Relaxed structures: P-3m1 PdTe2(0001) on Fm-3m Ir2P(111)

1 cell of PdTe2(0001) on 1 of Ir2P(111), with [2-1-10] along [10-1]; the film is strained by −3.6% and −3.6% in the plane and +4.9% along its normal. The learned potential PET-MAD placed the film on the substrate, for up to three pairs of terminations. DFT then relaxed up to 6 Å on each side of the interface, with the rest of the substrate held and the rest of the film rigid, and the same atoms of each slab alone.

The interface (8 Ir, 4 P, 3 Pd and 6 Te atoms), relaxed in r2SCAN+rVV10:
21
Lattice="3.911 0 0 -1.9555 3.387 0 0 0 40.32" pbc="T T F"
Ir 0.003 2.253 6.543
P -1.952 3.384 7.202
Ir 1.959 1.127 8.103
Ir -1.954 3.386 9.644
P 1.956 1.13 10.463
Ir 0 2.258 11.253
Ir 1.956 1.129 12.853
P -0.002 2.26 13.644
Ir 3.908 0.002 14.466
Ir -0.005 2.261 16.027
P 3.907 0.003 16.87
Ir 1.949 1.134 17.585
Te 1.949 1.128 20.11
Pd -0.004 2.255 21.56
Te 1.953 3.384 23.036
Te 1.973 1.115 25.491
Pd 0.018 2.245 26.946
Te -1.938 3.374 28.403
Te 1.972 1.113 30.939
Pd 0.017 2.242 32.37
Te -1.939 3.372 33.834

The strained slab of P-3m1 PdTe2(0001) alone (3 Pd and 6 Te atoms), relaxed in r2SCAN+rVV10:
9
Lattice="3.911 0 0 -1.9555 3.387 0 0 0 26.88" pbc="T T F"
Te 1.953 1.123 6.552
Pd -0.004 2.253 8.017
Te 1.949 3.381 9.451
Te 1.952 1.131 11.985
Pd -0.004 2.26 13.441
Te 3.907 0.002 14.897
Te 1.95 1.129 17.433
Pd -0.005 2.257 18.864
Te 3.906 0 20.328
